Relaxed structures from a DFT study of the gas-phase insertion TiCpCl3 + SiH2 → Ti(SiH2Cl)CpCl2

They can include metastable forms and fragments. Learned potentials proposed many of the starting structures.

A free molecule (5 C, 3 Cl, 7 H, 1 Si and 1 Ti atoms, singlet), relaxed in ωB97X-D3(BJ):
17
pbc="F F F"
Ti 0.373 -0.271 -0.953
C -1.93 -0.385 -0.66
H -2.578 -0.274 -1.53
C -1.442 0.665 0.147
H -1.638 1.728 0.01
C -0.57 0.106 1.125
H -0.098 0.65 1.942
C -0.537 -1.301 0.916
H 0.071 -2.014 1.471
C -1.365 -1.602 -0.189
H -1.508 -2.588 -0.631
Cl 1.935 -1.815 -1.168
Cl 0.321 1.124 -2.655
Si 2.026 1.116 0.314
H 2.492 0.496 1.582
H 3.203 1.391 -0.545
Cl 1.244 2.973 0.824

The reactants' complex (5 C, 3 Cl, 7 H, 1 Si and 1 Ti atoms, singlet), relaxed in ωB97X-D3(BJ):
17
pbc="F F F"
Ti 0.15 0.113 -0.999
C 0.065 -0.841 1.133
H 0.952 -1.32 1.542
C -0.922 -1.455 0.332
H -0.922 -2.491 -0.004
C -1.855 -0.457 -0.054
H -2.696 -0.598 -0.732
C -1.458 0.769 0.538
H -1.951 1.73 0.407
C -0.267 0.537 1.263
H 0.307 1.28 1.813
Cl -0.367 -1.252 -2.708
Cl 2.335 -0.947 -1.086
Cl -0.411 1.999 -2.047
Si 2.954 1.016 -0.198
H 1.408 1.39 -0.419
H 2.678 0.528 1.22
